Relaxed crystal structures

K2Pd2Sb (R-3m), relaxed in r2SCAN+rVV10:
{"group": "R-3m", "cell": {"a": 4.579, "c": 30.396}, "sites": [["K", "6c", 0, 0, 0.4222], ["Pd", "6c", 0, 0, 0.3187], ["Sb", "3a", 0, 0, 0]]}

PdPt2Sb2 (R-3m), relaxed in r2SCAN+rVV10:
{"group": "R-3m", "cell": {"a": 4.013, "c": 21.164}, "sites": [["Pd", "3a", 0, 0, 0], ["Pt", "6c", 0, 0, 0.1313], ["Sb", "6c", 0, 0, 0.4076]]}

Cs2Pd2Au (R-3m), relaxed in r2SCAN+rVV10:
{"group": "R-3m", "cell": {"a": 4.651, "c": 32}, "sites": [["Cs", "6c", 0, 0, 0.4209], ["Pd", "6c", 0, 0, 0.3255], ["Au", "3a", 0, 0, 0]]}

PdPt2Bi2 (R-3m), relaxed in r2SCAN+rVV10:
{"group": "R-3m", "cell": {"a": 4.177, "c": 20.89}, "sites": [["Pd", "3a", 0, 0, 0], ["Pt", "6c", 0, 0, 0.1354], ["Bi", "6c", 0, 0, 0.4077]]}

Cs2PdAg2 (R-3m), relaxed in r2SCAN+rVV10:
{"group": "R-3m", "cell": {"a": 4.692, "c": 32.457}, "sites": [["Cs", "6c", 0, 0, 0.4244], ["Pd", "3a", 0, 0, 0], ["Ag", "6c", 0, 0, 0.3228]]}

Cs2Pd2Cd (R-3m), relaxed in r2SCAN+rVV10:
{"group": "R-3m", "cell": {"a": 4.693, "c": 32.149}, "sites": [["Cs", "6c", 0, 0, 0.4238], ["Pd", "6c", 0, 0, 0.3245], ["Cd", "3a", 0, 0, 0]]}

Cs2Pd2Ag (R-3m), relaxed in r2SCAN+rVV10:
{"group": "R-3m", "cell": {"a": 4.662, "c": 32.024}, "sites": [["Cs", "6c", 0, 0, 0.4213], ["Pd", "6c", 0, 0, 0.3256], ["Ag", "3a", 0, 0, 0]]}

Cs2Pd2Sb (R-3m), relaxed in r2SCAN+rVV10:
{"group": "R-3m", "cell": {"a": 4.63, "c": 33.512}, "sites": [["Cs", "6c", 0, 0, 0.4219], ["Pd", "6c", 0, 0, 0.3211], ["Sb", "3a", 0, 0, 0]]}

Rb2Pd2Hg (R-3m), relaxed in r2SCAN+rVV10:
{"group": "R-3m", "cell": {"a": 4.678, "c": 30.668}, "sites": [["Rb", "6c", 0, 0, 0.4238], ["Pd", "6c", 0, 0, 0.3231], ["Hg", "3a", 0, 0, 0]]}

K2Pd2Sn (R-3m), relaxed in r2SCAN+rVV10:
{"group": "R-3m", "cell": {"a": 4.571, "c": 30.56}, "sites": [["K", "6c", 0, 0, 0.4231], ["Pd", "6c", 0, 0, 0.3188], ["Sn", "3a", 0, 0, 0]]}

Li2Pd2Al (R-3m), relaxed in r2SCAN+rVV10:
{"group": "R-3m", "cell": {"a": 4.14, "c": 13.853}, "sites": [["Li", "6c", 0, 0, 0.1988], ["Pd", "6c", 0, 0, 0.3957], ["Al", "3a", 0, 0, 0]]}
